Relaxed structures: I4/mmm In(001) on P21/c HfO2(10-1)

6 cells of In(001) on 2 of HfO2(10-1), with [100] along [101]; the film is strained by +4.2% and +1.3% in the plane and −4.9% along its normal. The learned potential PET-MAD placed the film on the substrate, for up to three pairs of terminations. DFT then relaxed up to 6 Å on each side of the interface, with the rest of the substrate held and the rest of the film rigid, and the same atoms of each slab alone.

The interface (Hf40In30O80), relaxed in r2SCAN+rVV10:
150
Lattice="0 6.7011 0 -10.3409 0 0 0 0 44.8" pbc="T T F"
O -5.58 5.865 7.041
O -0.41 5.865 7.041
O -6.394 2.889 7.948
O -1.224 2.889 7.948
Hf -5.343 0.942 7.978
Hf -0.172 0.942 7.978
O -9.11 2.549 8.161
O -3.94 2.549 8.161
Hf -10.25 4.399 8.356
Hf -5.08 4.399 8.356
O -9.373 6.367 8.999
O -4.202 6.367 8.999
O -6.844 0.722 9.207
O -1.673 0.722 9.207
Hf -7.598 2.687 9.647
Hf -2.427 2.687 9.647
O -6.49 4.677 9.851
O -1.319 4.677 9.851
O -9.009 4.205 10.188
O -3.838 4.205 10.188
Hf -7.963 6.146 10.401
Hf -2.792 6.146 10.401
O -8.628 1.393 10.928
O -3.457 1.393 10.928
O -6.049 2.514 11.121
O -0.878 2.514 11.121
Hf -5.387 4.398 11.765
Hf -0.217 4.398 11.765
O -6.411 6.389 11.917
O -1.241 6.389 11.917
O -9.086 5.922 12.186
O -3.916 5.922 12.186
Hf -10.132 1.22 12.293
Hf -4.962 1.22 12.293
O -9.493 3.136 12.957
O -4.323 3.136 12.957
O -6.908 4.235 13.12
O -1.737 4.235 13.12
Hf -7.542 6.173 13.754
Hf -2.371 6.173 13.754
O -6.504 1.446 13.894
O -1.334 1.446 13.894
O -9.007 0.967 14.157
O -3.837 0.967 14.157
Hf -7.97 2.941 14.297
Hf -2.799 2.941 14.297
O -8.604 4.879 14.931
O -3.433 4.879 14.931
O -6.018 5.977 15.094
O -0.848 5.977 15.094
Hf -5.385 1.214 15.729
Hf -0.214 1.214 15.729
O -6.422 3.188 15.869
O -1.252 3.188 15.869
O -9.089 2.709 16.131
O -3.919 2.709 16.131
Hf -10.127 4.683 16.271
Hf -4.956 4.683 16.271
O -9.493 6.621 16.906
O -4.323 6.621 16.906
O -6.908 1.018 17.069
O -1.737 1.018 17.069
Hf -7.542 2.956 17.703
Hf -2.371 2.956 17.703
O -6.504 4.93 17.843
O -1.334 4.93 17.843
O -9.007 4.452 18.106
O -3.837 4.452 18.106
Hf -7.97 6.426 18.246
Hf -2.799 6.426 18.246
O -8.604 1.662 18.88
O -3.433 1.662 18.88
O -6.018 2.761 19.043
O -0.848 2.761 19.043
Hf -5.385 4.698 19.678
Hf -0.214 4.698 19.678
O -6.422 6.673 19.818
O -1.252 6.673 19.818
O -9.089 6.194 20.08
O -3.919 6.194 20.08
Hf -10.127 1.467 20.221
Hf -4.956 1.467 20.221
O -9.493 3.404 20.855
O -4.323 3.404 20.855
O -6.908 4.503 21.018
O -1.737 4.503 21.018
Hf -7.548 6.431 21.673
Hf -2.375 6.432 21.674
O -6.504 1.713 21.793
O -1.335 1.713 21.789
O -9.003 1.242 22.059
O -3.833 1.242 22.061
Hf -7.969 3.226 22.19
Hf -2.796 3.225 22.186
O -8.621 5.134 22.831
O -3.448 5.134 22.839
O -6.038 6.261 23.038
O -0.869 6.269 23.04
Hf -5.382 1.479 23.622
Hf -0.206 1.48 23.621
O -6.398 3.428 23.77
O -1.227 3.418 23.755
O -9.05 2.957 24.079
O -3.882 2.965 24.084
Hf -10.147 4.96 24.27
Hf -4.98 4.966 24.265
O -9.42 0.221 24.792
O -4.25 0.225 24.794
O -6.787 1.289 25.072
O -1.579 1.317 25.116
Hf -7.614 3.268 25.569
Hf -2.442 3.287 25.552
O -6.517 5.133 25.737
O -1.371 5.135 25.672
O -8.967 4.737 25.953
O -3.817 4.74 25.981
Hf -7.95 6.649 26.097
Hf -2.746 6.651 26.084
O -8.321 1.915 26.921
O -3.182 1.922 26.919
In -5.146 2.119 28.11
In -5.32 5.496 28.197
In -1.693 2.609 28.812
In -8.926 2.512 28.936
In -1.918 5.851 28.941
In -8.57 5.783 29.029
In -3.728 4.26 30.846
In -3.804 1.025 30.858
In -6.845 4.252 30.874
In -7.02 1.022 30.97
In -0.318 0.966 31.063
In -0.231 4.507 31.144
In -9.011 2.865 33.271
In -5.564 2.865 33.271
In -2.117 2.865 33.271
In -9.011 6.216 33.271
In -5.564 6.216 33.271
In -2.117 6.216 33.271
In -7.287 1.183 35.519
In -3.84 1.183 35.519
In -0.393 1.183 35.519
In -7.287 4.534 35.519
In -3.84 4.534 35.519
In -0.393 4.534 35.519
In -9.01 2.864 37.788
In -5.563 2.864 37.788
In -2.116 2.864 37.788
In -9.01 6.214 37.788
In -5.563 6.214 37.788
In -2.116 6.214 37.788

The strained slab of I4/mmm In(001) alone (In30), relaxed in r2SCAN+rVV10:
30
Lattice="0 6.7011 0 -10.3409 0 0 0 0 22.4" pbc="T T F"
In -8.797 2.571 6.687
In -5.308 2.558 6.694
In -1.866 2.578 6.692
In -8.746 5.923 6.679
In -5.323 5.918 6.709
In -1.893 5.929 6.68
In -0.153 0.91 8.949
In -7.057 4.249 8.949
In -7.058 0.915 8.957
In -3.592 0.916 8.964
In -3.599 4.265 8.96
In -0.158 4.282 8.953
In -8.781 2.661 11.204
In -5.334 2.661 11.204
In -1.887 2.661 11.204
In -8.781 6.012 11.204
In -5.334 6.012 11.204
In -1.887 6.012 11.204
In -7.057 0.979 13.452
In -3.61 0.979 13.452
In -0.163 0.979 13.452
In -7.057 4.33 13.452
In -3.61 4.33 13.452
In -0.163 4.33 13.452
In -8.78 2.659 15.721
In -5.333 2.659 15.721
In -1.886 2.659 15.721
In -8.78 6.01 15.721
In -5.333 6.01 15.721
In -1.886 6.01 15.721
